Relaxed structures from a DFT study of rutile TiO2 with 2 Al for Ti and 1 O vacancy in 16 formula units; lowest arrangement found, (101) film at 0% biaxial strain

They can include metastable forms, forms that only their symmetry keeps from distorting, and reference structures, such as a clean host or a free molecule. Many lattices were held, and may come from another functional. Learned potentials proposed many of the starting structures, and made any amorphous part.

A crystal, started in the rutile structure (Al2Ti14O31), relaxed in PBEsol while clamped as a (101) film:
{"group": "Cm", "cell": {"a": 11.732, "b": 12.827, "c": 8.785, "beta": 131.88}, "sites": [["Al", "2a", 0.1347, 0.5, 0.5113], ["Al", "2a", 0.3776, 0.5, 0.5113], ["O", "2a", 0.0918, 0, 0.6859], ["O", "2a", 0.0947, 0.5, 0.6855], ["O", "2a", 0.1602, 0, 0.32], ["O", "2a", 0.1637, 0.5, 0.3266], ["O", "2a", 0.3511, 0.5, 0.7013], ["O", "2a", 0.3843, 0.5, 0.2948], ["O", "2a", 0.4114, 0, 0.2951], ["O", "4b", 0.1005, 0.2506, 0.1997], ["O", "4b", 0.1147, 0.4034, 0.9892], ["O", "4b", 0.1283, 0.3491, 0.5055], ["O", "4b", 0.1292, 0.1488, 0.5076], ["O", "4b", 0.13, 0.0967, 0.0049], ["O", "4b", 0.1551, 0.2499, 0.809], ["O", "4b", 0.3506, 0.2501, 0.1998], ["O", "4b", 0.3755, 0.0965, 0.9891], ["O", "4b", 0.3756, 0.4033, 0.0045], ["O", "4b", 0.3779, 0.3495, 0.5054], ["O", "4b", 0.3779, 0.1491, 0.5068], ["O", "4b", 0.4054, 0.2532, 0.8093], ["Ti", "2a", 0.0291, 0.5, 0.0568], ["Ti", "2a", 0.0835, 0, 0.4519], ["Ti", "2a", 0.2297, 0.5, 0.9675], ["Ti", "2a", 0.2392, 0, 0.9674], ["Ti", "2a", 0.3694, 0, 0.4523], ["Ti", "2a", 0.4912, 0.5, 0.981], ["Ti", "4b", 0.0091, 0.2501, 0.506], ["Ti", "4b", 0.1319, 0.2482, 0.0042], ["Ti", "4b", 0.2593, 0.2545, 0.5066], ["Ti", "4b", 0.3827, 0.2519, 0.0049]]}

A crystal, started in the rutile structure (Al2Ti14O31), relaxed in r2SCAN+rVV10 while clamped as a (101) film:
{"group": "Cm", "cell": {"a": 11.763, "b": 12.798, "c": 8.782, "beta": 132.04}, "sites": [["Al", "2a", 0.1328, 0.5, 0.5106], ["Al", "2a", 0.3752, 0.5, 0.5106], ["O", "2a", 0.0886, 0, 0.6855], ["O", "2a", 0.0943, 0.5, 0.6855], ["O", "2a", 0.158, 0, 0.3187], ["O", "2a", 0.1619, 0.5, 0.3263], ["O", "2a", 0.3489, 0.5, 0.7004], ["O", "2a", 0.3826, 0.5, 0.2953], ["O", "2a", 0.41, 0, 0.2953], ["O", "4b", 0.0985, 0.2509, 0.1996], ["O", "4b", 0.1121, 0.4034, 0.9878], ["O", "4b", 0.1264, 0.3495, 0.5051], ["O", "4b", 0.1281, 0.149, 0.5078], ["O", "4b", 0.1284, 0.0968, 0.0052], ["O", "4b", 0.1533, 0.25, 0.8092], ["O", "4b", 0.3486, 0.25, 0.1998], ["O", "4b", 0.3731, 0.0966, 0.9878], ["O", "4b", 0.3742, 0.4032, 0.0052], ["O", "4b", 0.376, 0.3495, 0.5051], ["O", "4b", 0.3771, 0.149, 0.5078], ["O", "4b", 0.4034, 0.2539, 0.8094], ["Ti", "2a", 0.0267, 0.5, 0.056], ["Ti", "2a", 0.082, 0, 0.4521], ["Ti", "2a", 0.2277, 0.5, 0.9673], ["Ti", "2a", 0.237, 0, 0.9673], ["Ti", "2a", 0.3675, 0, 0.4521], ["Ti", "2a", 0.4892, 0.5, 0.9809], ["Ti", "4b", 0.0022, 0.25, 0.5072], ["Ti", "4b", 0.1261, 0.2482, 0.0051], ["Ti", "4b", 0.2524, 0.2553, 0.5076], ["Ti", "4b", 0.3765, 0.2518, 0.0052]]}

A crystal, started in the rutile structure (Al2Ti14O31), relaxed in LDA while clamped as a (101) film:
{"group": "Fmm2", "cell": {"a": 11.649, "b": 12.712, "c": 12.948}, "sites": [["Al", "8d", 0.1213, 0, 0.7543], ["O", "4a", 0, 0, 0.1577], ["O", "4a", 0, 0, 0.6617], ["O", "4a", 0, 0, 0.8497], ["O", "8b", 0.25, 0.25, 0.0988], ["O", "8b", 0.25, 0.25, 0.4031], ["O", "8c", 0, 0.2465, 0.9033], ["O", "8c", 0, 0.2494, 0.5988], ["O", "8d", 0.2359, 0, 0.6455], ["O", "8d", 0.2486, 0, 0.8415], ["O", "16e", 0.1195, 0.0969, 0.4929], ["O", "16e", 0.1244, 0.1489, 0.2523], ["O", "16e", 0.1249, 0.1506, 0.7514], ["O", "16e", 0.1273, 0.0969, 0.0014], ["Ti", "4a", 0, 0, 0.5263], ["Ti", "4a", 0, 0, 0.9904], ["Ti", "8b", 0.25, 0.25, 0.2517], ["Ti", "8c", 0, 0.2453, 0.7519], ["Ti", "8d", 0.143, 0, 0.2247], ["Ti", "8d", 0.2456, 0, 0.4831], ["Ti", "16e", 0.1248, 0.2485, 0.0009]]}
